Relaxed structures: Cmcm TiSi2(010) on I-42d CuAlTe2(110)

12 cells of TiSi2(010) on 3 of CuAlTe2(110), with [001] along [1-11]; the film is strained by +3.0% and −1.6% in the plane and −0.1% along its normal. The learned potential PET-MAD placed the film on the substrate, for up to three pairs of terminations. DFT then relaxed up to 6 Å on each side of the interface, with the rest of the substrate held and the rest of the film rigid, and the same atoms of each slab alone.

The strained slab of Cmcm TiSi2(010) alone (96 Si and 48 Ti atoms), relaxed in r2SCAN+rVV10:
144
Lattice="7.3394 0 0 0.1212 20.8014 0 0 0 25.6" pbc="T T F"
Ti 3.551 0.997 7.131
Ti 7.222 0.997 7.131
Ti 3.572 4.464 7.132
Ti 7.242 4.464 7.132
Ti 3.593 7.931 7.131
Ti 7.261 7.931 7.131
Ti 3.613 11.398 7.131
Ti 7.282 11.398 7.131
Ti 3.633 14.864 7.132
Ti 7.302 14.864 7.132
Ti 3.652 18.331 7.131
Ti 7.323 18.331 7.131
Si 1.727 2.73 7.346
Si 5.397 2.731 7.348
Si 1.747 6.197 7.344
Si 5.417 6.197 7.346
Si 5.437 9.664 7.337
Si 1.788 13.131 7.338
Si 5.478 16.598 7.34
Si 1.828 20.065 7.336
Si 1.768 9.664 7.353
Si 5.457 13.131 7.352
Si 1.808 16.598 7.352
Si 5.498 20.065 7.351
Si 3.562 2.73 9.055
Si 7.233 2.731 9.055
Si 3.583 6.197 9.054
Si 7.253 6.197 9.054
Si 3.606 9.664 9.054
Si 7.27 9.664 9.054
Si 3.621 13.131 9.054
Si 7.295 13.131 9.054
Si 3.645 16.598 9.055
Si 7.311 16.598 9.055
Si 3.661 20.065 9.054
Si 7.336 20.065 9.054
Ti 1.718 0.998 9.727
Ti 5.388 0.996 9.726
Ti 1.738 4.464 9.726
Ti 5.408 4.464 9.726
Ti 1.758 7.932 9.726
Ti 5.428 7.93 9.727
Ti 1.779 11.396 9.726
Ti 5.448 11.399 9.726
Ti 1.799 14.866 9.726
Ti 5.468 14.864 9.726
Ti 1.819 18.33 9.726
Ti 5.489 18.333 9.726
Si 3.553 0.997 11.684
Si 7.222 0.997 11.684
Si 1.728 2.731 11.745
Si 5.397 2.731 11.745
Si 3.573 4.464 11.684
Si 7.242 4.464 11.684
Si 1.748 6.198 11.745
Si 5.418 6.197 11.745
Si 3.593 7.931 11.684
Si 7.263 7.931 11.684
Si 1.768 9.664 11.745
Si 5.438 9.664 11.745
Si 3.613 11.398 11.684
Si 7.283 11.398 11.684
Si 1.788 13.131 11.745
Si 5.458 13.131 11.745
Si 3.633 14.864 11.684
Si 7.303 14.864 11.684
Si 1.809 16.598 11.745
Si 5.478 16.598 11.745
Si 3.653 18.331 11.684
Si 7.323 18.331 11.684
Si 1.829 20.065 11.745
Si 5.498 20.065 11.745
Ti 3.563 2.73 13.682
Ti 7.233 2.73 13.682
Ti 3.583 6.197 13.682
Ti 7.253 6.197 13.682
Ti 3.603 9.664 13.682
Ti 7.273 9.664 13.682
Ti 3.624 13.131 13.682
Ti 7.293 13.131 13.682
Ti 3.644 16.598 13.682
Ti 7.313 16.598 13.682
Ti 3.664 20.065 13.682
Ti 7.333 20.065 13.682
Si 1.717 0.997 14.309
Si 5.387 0.997 14.309
Si 1.737 4.464 14.309
Si 5.407 4.464 14.309
Si 1.758 7.931 14.309
Si 5.427 7.931 14.309
Si 1.778 11.397 14.309
Si 5.447 11.397 14.309
Si 1.798 14.864 14.309
Si 5.468 14.864 14.309
Si 1.818 18.331 14.309
Si 5.488 18.331 14.309
Si 3.55 0.996 15.881
Si 7.22 0.996 15.881
Si 3.57 4.463 15.881
Si 7.24 4.463 15.881
Si 3.591 7.93 15.881
Si 7.26 7.93 15.881
Si 3.611 11.397 15.881
Si 7.281 11.397 15.881
Si 3.631 14.864 15.881
Si 7.301 14.864 15.881
Si 3.651 18.33 15.881
Si 7.321 18.33 15.881
Ti 1.726 2.728 16.403
Ti 5.396 2.728 16.403
Ti 1.746 6.195 16.403
Ti 5.416 6.195 16.403
Ti 1.766 9.662 16.403
Ti 5.436 9.662 16.403
Ti 1.787 13.129 16.403
Ti 5.456 13.129 16.403
Ti 1.807 16.596 16.403
Ti 5.477 16.596 16.403
Ti 1.827 20.063 16.403
Ti 5.497 20.063 16.403
Si 1.717 0.998 18.434
Si 5.387 0.998 18.434
Si 3.559 2.727 18.403
Si 7.229 2.727 18.403
Si 1.737 4.465 18.434
Si 5.407 4.465 18.434
Si 3.579 6.194 18.403
Si 7.249 6.194 18.403
Si 1.757 7.932 18.434
Si 5.427 7.932 18.434
Si 3.599 9.661 18.403
Si 7.269 9.661 18.403
Si 1.778 11.399 18.434
Si 5.447 11.399 18.434
Si 3.62 13.128 18.403
Si 7.289 13.128 18.403
Si 1.798 14.865 18.434
Si 5.468 14.865 18.434
Si 3.64 16.595 18.403
Si 7.309 16.595 18.403
Si 1.818 18.332 18.434
Si 5.488 18.332 18.434
Si 3.66 20.062 18.403
Si 7.33 20.062 18.403

The interface (27 Al, 27 Cu, 96 Si, 54 Te and 48 Ti atoms), relaxed in r2SCAN+rVV10:
252
Lattice="7.3394 0 0 0.1212 20.8014 0 0 0 44.8" pbc="T T F"
Te 7.248 2.566 6.798
Te 4.842 9.5 6.798
Te 2.436 16.433 6.798
Te 2.344 6.087 7.14
Te 7.277 13.021 7.14
Te 4.871 19.955 7.14
Cu 6.935 0.307 7.84
Cu 4.529 7.241 7.84
Cu 2.123 14.175 7.84
Al 1.873 3.648 7.932
Al 6.806 10.582 7.932
Al 4.4 17.515 7.932
Cu 6.497 3.397 9.092
Cu 4.091 10.33 9.092
Cu 1.685 17.264 9.092
Al 3.651 0.074 9.304
Te 3.84 2.682 9.329
Te 6.152 5.999 9.313
Al 1.245 7.007 9.304
Te 1.434 9.616 9.329
Te 3.746 12.933 9.313
Al 6.178 13.941 9.304
Te 6.367 16.549 9.329
Te 1.34 19.867 9.313
Te 0.058 2.599 11.392
Cu 2.492 3.472 11.374
Al 4.923 6.899 11.435
Te 4.991 9.533 11.392
Cu 0.086 10.406 11.374
Al 2.517 13.833 11.435
Te 2.585 16.466 11.392
Cu 5.019 17.339 11.374
Al 7.45 20.767 11.435
Te 2.444 6.05 11.463
Te 7.377 12.984 11.463
Te 4.971 19.918 11.463
Te 3.663 2.569 13.513
Te 1.257 9.503 13.513
Te 6.19 16.437 13.513
Cu 3.67 0 13.551
Al 6.136 3.467 13.551
Te 6.173 6.098 13.589
Cu 1.264 6.934 13.551
Al 3.73 10.401 13.551
Te 3.767 13.032 13.589
Cu 6.197 13.868 13.551
Al 1.324 17.334 13.551
Te 1.361 19.966 13.589
Te 2.504 6.098 15.641
Te 0.098 13.032 15.641
Te 5.031 19.966 15.641
Cu 0 0 15.679
Te 7.333 2.569 15.716
Al 2.467 3.467 15.679
Cu 4.933 6.934 15.679
Te 4.926 9.503 15.716
Al 0.061 10.401 15.679
Cu 2.527 13.868 15.679
Te 2.52 16.437 15.716
Al 4.994 17.334 15.679
Al 3.67 0 17.806
Te 3.707 2.631 17.844
Cu 6.136 3.467 17.806
Te 6.13 6.036 17.768
Al 1.264 6.934 17.806
Te 1.301 9.565 17.844
Cu 3.73 10.401 17.806
Te 3.724 12.97 17.768
Al 6.197 13.868 17.806
Te 6.234 16.499 17.844
Cu 1.324 17.334 17.806
Te 1.317 19.904 17.768
Te 5.014 9.557 19.81
Te 2.605 16.471 19.828
Te 7.282 2.641 19.916
Cu 2.397 3.368 19.919
Te 2.5 5.933 19.871
Cu 0.064 10.423 19.906
Al 7.338 0 19.991
Al 4.939 6.937 19.958
Te 0.076 12.961 19.977
Al 2.576 13.851 19.99
Cu 5.018 17.293 19.954
Te 4.993 19.857 19.961
Cu 1.188 6.843 21.804
Te 1.317 9.405 21.887
Al 3.688 10.423 21.871
Cu 3.616 0.005 21.957
Al 5.89 3.531 21.999
Te 6.225 16.309 21.979
Al 1.295 17.247 21.96
Te 3.481 2.538 22.066
Cu 6.181 13.748 22.086
Te 6.095 6.165 22.218
Te 3.719 13.022 22.242
Te 1.35 19.887 22.189
Te 2.499 6.062 23.909
Te 5.27 9.801 23.869
Te 2.846 16.478 23.876
Te 7.141 2.489 24.026
Te 5.051 19.884 24.028
Te 0.154 12.754 24.181
Al 2.374 3.433 24.407
Al 0.601 9.34 24.419
Al 5.925 17.335 24.406
Cu 0.283 19.604 24.589
Cu 5.963 7.427 24.651
Cu 2.35 14.152 24.658
Si 0.747 7.203 25.582
Si 0.592 17.723 25.868
Si 0.513 0.528 26.247
Si 4.113 7.37 26.215
Si 4.162 10.977 26.191
Si 0.513 14.455 26.245
Si 4.176 0.548 26.303
Si 4.171 3.905 26.323
Si 0.487 3.96 26.32
Si 4.225 14.373 26.251
Si 0.456 10.879 26.364
Si 4.254 17.826 26.364
Ti 5.994 5.676 26.819
Ti 2.359 9.175 26.814
Ti 5.841 9.237 26.788
Ti 2.301 12.638 26.844
Ti 2.392 16.14 26.799
Ti 2.448 19.619 26.833
Ti 2.357 2.248 26.9
Ti 6.043 2.26 26.874
Ti 2.343 5.675 26.873
Ti 6.071 12.704 26.85
Ti 6.039 16.134 26.86
Ti 6.062 19.663 26.851
Si 0.484 9.182 28.709
Si 0.586 19.591 28.729
Si 2.307 0.497 28.835
Si 5.97 0.52 28.83
Si 0.483 2.244 28.814
Si 4.151 2.245 28.8
Si 2.314 3.974 28.848
Si 5.987 3.977 28.833
Si 0.483 5.711 28.766
Si 4.164 5.707 28.784
Si 2.314 7.442 28.79
Si 5.988 7.448 28.755
Si 4.157 9.188 28.776
Si 2.354 10.917 28.808
Si 5.997 10.933 28.805
Si 0.521 12.664 28.794
Si 4.184 12.659 28.756
Si 2.364 14.384 28.801
Si 6.034 14.387 28.827
Si 0.549 16.129 28.762
Si 4.218 16.127 28.788
Si 2.406 17.861 28.806
Si 6.07 17.876 28.794
Si 4.252 19.598 28.797
Ti 0.461 0.51 30.819
Ti 4.126 0.515 30.84
Ti 0.476 3.982 30.829
Ti 4.154 3.978 30.834
Ti 0.489 7.449 30.799
Ti 4.169 7.449 30.798
Ti 0.512 10.912 30.79
Ti 4.184 10.92 30.819
Ti 0.541 14.388 30.814
Ti 4.201 14.377 30.813
Ti 0.564 17.848 30.809
Ti 4.229 17.851 30.815
Si 2.302 2.248 31.404
Si 5.972 2.248 31.404
Si 2.322 5.715 31.404
Si 5.992 5.715 31.404
Si 2.342 9.182 31.404
Si 6.012 9.182 31.404
Si 2.362 12.649 31.404
Si 6.032 12.649 31.404
Si 2.382 16.116 31.404
Si 6.052 16.116 31.404
Si 2.403 19.582 31.404
Si 6.072 19.582 31.404
Si 0.467 2.246 32.943
Si 4.136 2.246 32.943
Si 0.487 5.713 32.943
Si 4.157 5.713 32.943
Si 0.507 9.18 32.943
Si 4.177 9.18 32.943
Si 0.527 12.647 32.943
Si 4.197 12.647 32.943
Si 0.548 16.114 32.943
Si 4.217 16.114 32.943
Si 0.568 19.58 32.943
Si 4.237 19.58 32.943
Ti 2.292 0.512 33.533
Ti 5.962 0.512 33.533
Ti 2.312 3.979 33.533
Ti 5.982 3.979 33.533
Ti 2.333 7.446 33.533
Ti 6.002 7.446 33.533
Ti 2.353 10.913 33.533
Ti 6.023 10.913 33.533
Ti 2.373 14.38 33.533
Ti 6.043 14.38 33.533
Ti 2.393 17.846 33.533
Ti 6.063 17.846 33.533
Si 0.46 0.509 35.514
Si 4.13 0.509 35.514
Si 0.48 3.976 35.514
Si 4.15 3.976 35.514
Si 0.501 7.443 35.514
Si 4.17 7.443 35.514
Si 0.521 10.91 35.514
Si 4.19 10.91 35.514
Si 0.541 14.377 35.514
Si 4.211 14.377 35.514
Si 0.561 17.844 35.514
Si 4.231 17.844 35.514
Si 2.303 2.247 35.565
Si 5.972 2.247 35.565
Si 2.323 5.714 35.565
Si 5.992 5.714 35.565
Si 2.343 9.18 35.565
Si 6.013 9.18 35.565
Si 2.363 12.647 35.565
Si 6.033 12.647 35.565
Si 2.383 16.114 35.565
Si 6.053 16.114 35.565
Si 2.404 19.581 35.565
Si 6.073 19.581 35.565
Ti 0.465 2.239 37.503
Ti 4.135 2.239 37.503
Ti 0.485 5.706 37.503
Ti 4.155 5.706 37.503
Ti 0.506 9.173 37.503
Ti 4.175 9.173 37.503
Ti 0.526 12.64 37.503
Ti 4.196 12.64 37.503
Ti 0.546 16.106 37.503
Ti 4.216 16.106 37.503
Ti 0.566 19.573 37.503
Ti 4.236 19.573 37.503
Si 2.29 0.505 38.073
Si 5.96 0.505 38.073
Si 2.31 3.972 38.073
Si 5.98 3.972 38.073
Si 2.33 7.439 38.073
Si 6 7.439 38.073
Si 2.351 10.906 38.073
Si 6.02 10.906 38.073
Si 2.371 14.373 38.073
Si 6.04 14.373 38.073
Si 2.391 17.84 38.073
Si 6.061 17.84 38.073

The strained slab of Cmcm TiSi2(010) alone (96 Si and 48 Ti atoms), relaxed in r2SCAN+rVV10:
144
Lattice="7.3394 0 0 0.1212 20.8014 0 0 0 25.6" pbc="T T F"
Si 0.45 0.466 7.005
Si 4.119 0.466 7.005
Si 0.47 3.933 7.005
Si 4.139 3.933 7.005
Si 0.49 7.4 7.005
Si 4.16 7.4 7.005
Si 0.51 10.867 7.005
Si 4.18 10.867 7.005
Si 0.53 14.334 7.005
Si 4.2 14.334 7.005
Si 0.551 17.801 7.005
Si 4.22 17.8 7.005
Ti 2.295 2.2 7.454
Ti 5.964 2.2 7.454
Ti 2.315 5.667 7.454
Ti 5.984 5.667 7.454
Ti 2.335 9.133 7.454
Ti 6.005 9.133 7.454
Ti 2.355 12.6 7.454
Ti 6.025 12.6 7.454
Ti 2.375 16.067 7.454
Ti 6.045 16.067 7.454
Ti 2.396 19.534 7.454
Ti 6.065 19.534 7.454
Si 0.46 2.2 9.404
Si 4.129 2.2 9.404
Si 0.48 5.667 9.404
Si 4.15 5.667 9.404
Si 0.5 9.133 9.404
Si 4.17 9.133 9.404
Si 0.52 12.6 9.404
Si 4.19 12.6 9.404
Si 0.541 16.067 9.404
Si 4.21 16.067 9.404
Si 0.561 19.534 9.404
Si 4.23 19.534 9.404
Si 2.284 0.466 9.45
Si 5.954 0.466 9.45
Si 2.305 3.933 9.45
Si 5.974 3.933 9.45
Si 2.325 7.4 9.45
Si 5.995 7.4 9.45
Si 2.345 10.867 9.45
Si 6.015 10.867 9.45
Si 2.365 14.334 9.45
Si 6.035 14.334 9.45
Si 2.385 17.801 9.45
Si 6.055 17.801 9.45
Ti 0.45 0.466 11.419
Ti 4.119 0.466 11.419
Ti 0.47 3.933 11.419
Ti 4.14 3.933 11.419
Ti 0.49 7.4 11.419
Ti 4.16 7.4 11.419
Ti 0.51 10.867 11.419
Ti 4.18 10.867 11.419
Ti 0.53 14.334 11.419
Ti 4.2 14.334 11.419
Ti 0.55 17.801 11.419
Ti 4.22 17.801 11.419
Si 2.295 2.2 12.036
Si 5.964 2.2 12.036
Si 2.315 5.667 12.036
Si 5.984 5.667 12.036
Si 2.335 9.134 12.036
Si 6.005 9.134 12.036
Si 2.355 12.601 12.036
Si 6.025 12.601 12.036
Si 2.375 16.068 12.036
Si 6.045 16.068 12.036
Si 2.395 19.535 12.036
Si 6.065 19.535 12.036
Si 0.46 2.198 13.574
Si 4.129 2.198 13.574
Si 0.48 5.665 13.574
Si 4.149 5.665 13.574
Si 0.5 9.132 13.574
Si 4.17 9.132 13.574
Si 0.52 12.599 13.574
Si 4.19 12.599 13.574
Si 0.54 16.066 13.574
Si 4.21 16.066 13.574
Si 0.56 19.533 13.574
Si 4.23 19.533 13.574
Ti 2.285 0.464 14.164
Ti 5.955 0.464 14.164
Ti 2.305 3.931 14.164
Ti 5.975 3.931 14.164
Ti 2.325 7.398 14.164
Ti 5.995 7.398 14.164
Ti 2.345 10.865 14.164
Ti 6.015 10.865 14.164
Ti 2.366 14.332 14.164
Ti 6.035 14.332 14.164
Ti 2.386 17.799 14.164
Ti 6.056 17.799 14.164
Si 0.453 0.462 16.145
Si 4.123 0.462 16.145
Si 0.473 3.929 16.145
Si 4.143 3.929 16.145
Si 0.493 7.396 16.145
Si 4.163 7.396 16.145
Si 0.513 10.863 16.145
Si 4.183 10.863 16.145
Si 0.534 14.33 16.145
Si 4.203 14.33 16.145
Si 0.554 17.796 16.145
Si 4.223 17.796 16.145
Si 2.295 2.199 16.197
Si 5.965 2.199 16.197
Si 2.316 5.666 16.197
Si 5.985 5.666 16.197
Si 2.336 9.133 16.197
Si 6.005 9.133 16.197
Si 2.356 12.6 16.197
Si 6.026 12.6 16.197
Si 2.376 16.067 16.197
Si 6.046 16.067 16.197
Si 2.396 19.534 16.197
Si 6.066 19.534 16.197
Ti 0.458 2.191 18.135
Ti 4.128 2.191 18.135
Ti 0.478 5.658 18.135
Ti 4.148 5.658 18.135
Ti 0.498 9.125 18.135
Ti 4.168 9.125 18.135
Ti 0.519 12.592 18.135
Ti 4.188 12.592 18.135
Ti 0.539 16.059 18.135
Ti 4.208 16.059 18.135
Ti 0.559 19.526 18.135
Ti 4.229 19.526 18.135
Si 2.283 0.458 18.704
Si 5.953 0.458 18.704
Si 2.303 3.925 18.704
Si 5.973 3.925 18.704
Si 2.323 7.391 18.704
Si 5.993 7.391 18.704
Si 2.343 10.858 18.704
Si 6.013 10.858 18.704
Si 2.364 14.325 18.704
Si 6.033 14.325 18.704
Si 2.384 17.792 18.704
Si 6.053 17.792 18.704

The interface (27 Al, 27 Cu, 96 Si, 54 Te and 48 Ti atoms), relaxed in r2SCAN+rVV10:
252
Lattice="7.3394 0 0 0.1212 20.8014 0 0 0 44.8" pbc="T T F"
Te 7.248 2.566 6.938
Te 4.842 9.5 6.938
Te 2.436 16.433 6.938
Te 2.344 6.087 7.28
Te 7.277 13.021 7.28
Te 4.871 19.955 7.28
Cu 6.935 0.307 7.979
Cu 4.529 7.241 7.979
Cu 2.123 14.175 7.979
Al 1.873 3.648 8.072
Al 6.806 10.582 8.072
Al 4.4 17.515 8.072
Cu 6.497 3.397 9.232
Cu 4.091 10.33 9.232
Cu 1.685 17.264 9.232
Al 3.651 0.074 9.444
Al 1.245 7.007 9.444
Al 6.178 13.941 9.444
Te 3.84 2.682 9.469
Te 6.152 5.999 9.453
Te 1.434 9.616 9.469
Te 3.746 12.933 9.453
Te 6.367 16.549 9.469
Te 1.34 19.867 9.453
Te 0.058 2.599 11.531
Cu 2.492 3.472 11.514
Te 4.991 9.533 11.531
Cu 0.086 10.406 11.514
Te 2.585 16.466 11.531
Cu 5.019 17.339 11.514
Te 2.444 6.05 11.603
Al 4.923 6.899 11.574
Te 7.377 12.984 11.603
Al 2.517 13.833 11.574
Te 4.971 19.918 11.603
Al 7.45 20.767 11.574
Cu 3.67 0 13.691
Te 3.663 2.569 13.653
Al 6.136 3.467 13.691
Te 6.173 6.098 13.729
Cu 1.264 6.934 13.691
Te 1.257 9.503 13.653
Al 3.73 10.401 13.691
Te 3.767 13.032 13.729
Cu 6.197 13.868 13.691
Te 6.19 16.437 13.653
Al 1.324 17.334 13.691
Te 1.361 19.966 13.729
Cu 0 0 15.818
Al 2.467 3.467 15.818
Te 2.504 6.098 15.781
Cu 4.933 6.934 15.818
Al 0.061 10.401 15.818
Te 0.098 13.032 15.781
Cu 2.527 13.868 15.818
Al 4.994 17.334 15.818
Te 5.031 19.966 15.781
Te 7.333 2.569 15.856
Te 4.926 9.503 15.856
Te 2.52 16.437 15.856
Al 3.67 0 17.946
Cu 6.136 3.467 17.946
Te 6.13 6.036 17.908
Al 1.264 6.934 17.946
Cu 3.73 10.401 17.946
Te 3.724 12.97 17.908
Al 6.197 13.868 17.946
Cu 1.324 17.334 17.946
Te 1.317 19.904 17.908
Te 3.707 2.631 17.984
Te 1.301 9.565 17.984
Te 6.234 16.499 17.984
Te 0.033 2.639 20.033
Te 2.481 5.979 20.038
Te 4.997 9.561 20.004
Te 2.566 16.469 19.966
Al 0.03 0.012 20.091
Cu 2.466 3.429 20.076
Al 4.942 6.92 20.093
Cu 0.071 10.411 20.075
Te 7.378 12.972 20.129
Al 2.537 13.847 20.108
Cu 4.991 17.315 20.076
Te 5.013 19.89 20.086
Cu 3.626 0.154 22.023
Cu 1.152 6.87 21.978
Al 1.158 17.341 21.977
Te 1.309 9.397 22.071
Al 3.664 10.492 22.068
Al 6.078 3.385 22.207
Cu 6.106 13.787 22.213
Te 6.08 16.379 22.196
Te 1.416 19.912 22.225
Te 3.594 2.677 22.256
Te 6.118 6.041 22.282
Te 3.659 13.083 22.369
Te 0.321 2.285 24.003
Te 5.123 9.522 24.003
Te 2.447 16.396 24.05
Te 5.189 20.158 23.978
Te 2.378 6.097 24.056
Te 0.183 12.719 24.078
Al 4.848 17.557 24.239
Cu 4.78 6.999 24.275
Al 0.4 10.133 24.441
Cu 0.352 20.488 24.706
Al 3.201 3.617 24.803
Cu 3.432 14.099 25.185
Si 5.155 0.096 26.518
Si 3.332 1.796 26.547
Si 7.004 1.892 26.536
Si 5.21 3.69 26.51
Si 1.563 7.02 26.471
Si 5.254 6.996 26.537
Si 5.237 10.492 26.543
Si 1.67 17.427 26.544
Si 1.635 0.029 26.581
Si 7.171 8.754 26.626
Si 1.737 10.459 26.562
Si 3.456 12.212 26.577
Si 7.074 12.213 26.604
Si 5.337 14.046 26.581
Si 5.379 17.378 26.601
Si 7.292 19.134 26.628
Si 7.064 5.315 26.722
Si 3.35 8.669 26.75
Si 1.605 14.007 26.69
Si 7.166 15.661 26.693
Si 1.544 3.682 26.751
Si 3.413 19.106 26.756
Si 3.42 5.369 26.905
Si 3.523 15.736 26.924
Ti 5.177 1.917 28.536
Ti 5.352 19.233 28.53
Ti 1.498 1.867 28.565
Ti 5.25 8.801 28.574
Ti 1.577 12.271 28.588
Ti 5.264 12.318 28.606
Ti 1.566 5.371 28.724
Ti 5.238 5.354 28.703
Ti 1.55 8.835 28.699
Ti 1.634 15.763 28.699
Ti 5.328 15.754 28.708
Ti 1.617 19.251 28.73
Si 3.365 0.161 29.22
Si 7.005 0.185 29.221
Si 3.367 3.622 29.229
Si 7.049 3.621 29.249
Si 3.398 7.113 29.239
Si 7.075 7.09 29.234
Si 3.426 10.556 29.209
Si 7.068 10.565 29.215
Si 3.439 14.024 29.22
Si 3.471 17.52 29.235
Si 7.154 17.504 29.241
Si 7.123 14.02 29.253
Si 1.521 0.169 30.788
Si 5.189 0.157 30.806
Si 1.545 3.61 30.815
Si 5.206 3.617 30.803
Si 1.567 7.088 30.818
Si 5.234 7.093 30.802
Si 1.584 10.568 30.783
Si 5.249 10.552 30.797
Si 1.612 14.013 30.817
Si 5.27 14.012 30.811
Si 1.636 17.489 30.815
Si 5.3 17.499 30.805
Ti 3.369 1.885 31.391
Ti 7.039 1.885 31.391
Ti 3.389 5.352 31.391
Ti 7.059 5.352 31.391
Ti 3.409 8.819 31.391
Ti 7.079 8.819 31.391
Ti 3.43 12.286 31.391
Ti 7.099 12.286 31.391
Ti 3.45 15.753 31.391
Ti 7.12 15.753 31.391
Ti 3.47 19.219 31.391
Ti 7.14 19.219 31.391
Si 3.357 0.153 33.388
Si 7.027 0.153 33.388
Si 1.534 1.886 33.364
Si 5.204 1.886 33.364
Si 3.377 3.62 33.388
Si 7.047 3.62 33.388
Si 1.554 5.353 33.364
Si 5.224 5.353 33.364
Si 3.397 7.087 33.388
Si 7.067 7.087 33.388
Si 1.575 8.819 33.364
Si 5.244 8.819 33.364
Si 3.418 10.553 33.388
Si 7.087 10.553 33.388
Si 1.595 12.286 33.364
Si 5.265 12.286 33.364
Si 3.438 14.02 33.388
Si 7.107 14.02 33.388
Si 1.615 15.753 33.364
Si 5.285 15.753 33.364
Si 3.458 17.487 33.388
Si 7.128 17.487 33.388
Si 1.635 19.22 33.364
Si 5.305 19.22 33.364
Ti 1.524 0.15 35.334
Ti 5.194 0.15 35.334
Ti 1.544 3.617 35.334
Ti 5.214 3.617 35.334
Ti 1.564 7.084 35.334
Ti 5.234 7.084 35.334
Ti 1.584 10.551 35.334
Ti 5.254 10.551 35.334
Ti 1.605 14.017 35.334
Ti 5.274 14.017 35.334
Ti 1.625 17.484 35.334
Ti 5.295 17.484 35.334
Si 3.368 1.883 35.996
Si 7.038 1.883 35.996
Si 3.389 5.35 35.996
Si 7.058 5.35 35.996
Si 3.409 8.817 35.996
Si 7.078 8.817 35.996
Si 3.429 12.284 35.996
Si 7.099 12.284 35.996
Si 3.449 15.751 35.996
Si 7.119 15.751 35.996
Si 3.469 19.218 35.996
Si 7.139 19.218 35.996
Si 1.531 1.883 37.705
Si 5.2 1.883 37.705
Si 1.551 5.35 37.705
Si 5.22 5.35 37.705
Si 1.571 8.817 37.705
Si 5.241 8.817 37.705
Si 1.591 12.284 37.705
Si 5.261 12.284 37.705
Si 1.611 15.751 37.705
Si 5.281 15.751 37.705
Si 1.631 19.218 37.705
Si 5.301 19.218 37.705
Ti 3.355 0.149 37.915
Ti 7.025 0.149 37.915
Ti 3.375 3.616 37.915
Ti 7.045 3.616 37.915
Ti 3.395 7.083 37.915
Ti 7.065 7.083 37.915
Ti 3.416 10.55 37.915
Ti 7.085 10.55 37.915
Ti 3.436 14.017 37.915
Ti 7.105 14.017 37.915
Ti 3.456 17.484 37.915
Ti 7.126 17.484 37.915
